Relaxed structures: Fm-3m Mg2Si(110) on F-43m GaSb(110)

1 cell of Mg2Si(110) on 1 of GaSb(110), with [1-10] along [1-10]; the film is strained by −3.4% and −3.4% in the plane and +1.7% along its normal. The learned potential PET-MAD placed the film on the substrate, for up to three pairs of terminations. DFT then relaxed up to 6 Å on each side of the interface, with the rest of the substrate held and the rest of the film rigid, and the same atoms of each slab alone.

The interface (11 Ga, 20 Mg, 11 Sb and 10 Si atoms), relaxed in r2SCAN+rVV10:
52
Lattice="4.3202 0 0 0 6.1097 0 0 0 57.6" pbc="T T F"
Sb 2.155 1.736 6.515
Ga 4.313 0.458 7.295
Ga 2.165 3.026 8.853
Sb 0.003 4.568 8.981
Ga 0.003 0.015 11.124
Sb 2.163 1.552 11.088
Ga 2.16 3.055 13.27
Sb 0 4.582 13.27
Ga 0 0 15.43
Sb 2.16 1.527 15.43
Ga 2.16 3.055 17.59
Sb 0 4.582 17.59
Ga 0 0 19.75
Sb 2.16 1.527 19.75
Ga 2.16 3.055 21.91
Sb 0 4.582 21.91
Sb 2.156 1.507 24.042
Ga 4.316 6.096 24.084
Ga 2.153 3.088 26.14
Sb 4.314 4.589 26.258
Sb 2.152 1.57 28.296
Ga 4.311 6.088 28.461
Mg 2.148 3.334 30.535
Si 4.309 4.891 30.64
Mg 2.148 0.257 30.83
Mg 4.308 0.367 32.934
Si 2.148 1.915 32.928
Mg 4.308 3.437 32.904
Mg 2.147 0.389 35.19
Mg 2.147 3.412 35.189
Si 4.307 4.952 35.182
Mg 4.307 0.357 37.456
Si 2.147 1.901 37.456
Mg 4.306 3.443 37.457
Mg 2.146 0.389 39.729
Mg 2.147 3.412 39.728
Si 4.307 4.955 39.728
Mg 4.307 0.357 42.001
Si 2.147 1.901 42.001
Mg 4.306 3.443 42.001
Mg 2.146 0.389 44.273
Mg 2.147 3.412 44.273
Si 4.307 4.955 44.273
Mg 4.307 0.357 46.545
Si 2.147 1.901 46.545
Mg 4.306 3.443 46.545
Mg 2.148 0.415 48.834
Mg 2.148 3.387 48.832
Si 4.309 4.956 48.838
Mg 4.307 0.452 51.003
Mg 4.306 3.345 50.998
Si 2.145 1.9 51.125

The strained slab of Fm-3m Mg2Si(110) alone (20 Mg and 10 Si atoms), relaxed in r2SCAN+rVV10:
30
Lattice="4.3202 0 0 0 6.1097 0 0 0 33.6" pbc="T T F"
Si 4.305 4.954 6.532
Mg 2.145 0.288 6.647
Mg 2.145 3.509 6.645
Mg 4.305 0.33 8.834
Si 2.144 1.899 8.806
Mg 4.305 3.468 8.833
Mg 2.143 0.38 11.114
Mg 2.143 3.417 11.114
Si 4.304 4.953 11.13
Mg 4.303 0.355 13.381
Si 2.142 1.899 13.381
Mg 4.302 3.441 13.381
Mg 2.142 0.387 15.653
Mg 2.143 3.41 15.653
Si 4.302 4.954 15.653
Mg 4.303 0.355 17.925
Si 2.142 1.899 17.925
Mg 4.302 3.441 17.925
Mg 2.142 0.387 20.198
Mg 2.143 3.41 20.197
Si 4.302 4.954 20.197
Mg 4.303 0.355 22.469
Si 2.142 1.899 22.469
Mg 4.302 3.441 22.47
Mg 2.144 0.413 24.758
Mg 2.144 3.385 24.756
Si 4.304 4.954 24.762
Mg 4.302 0.45 26.927
Mg 4.302 3.343 26.922
Si 2.14 1.899 27.05
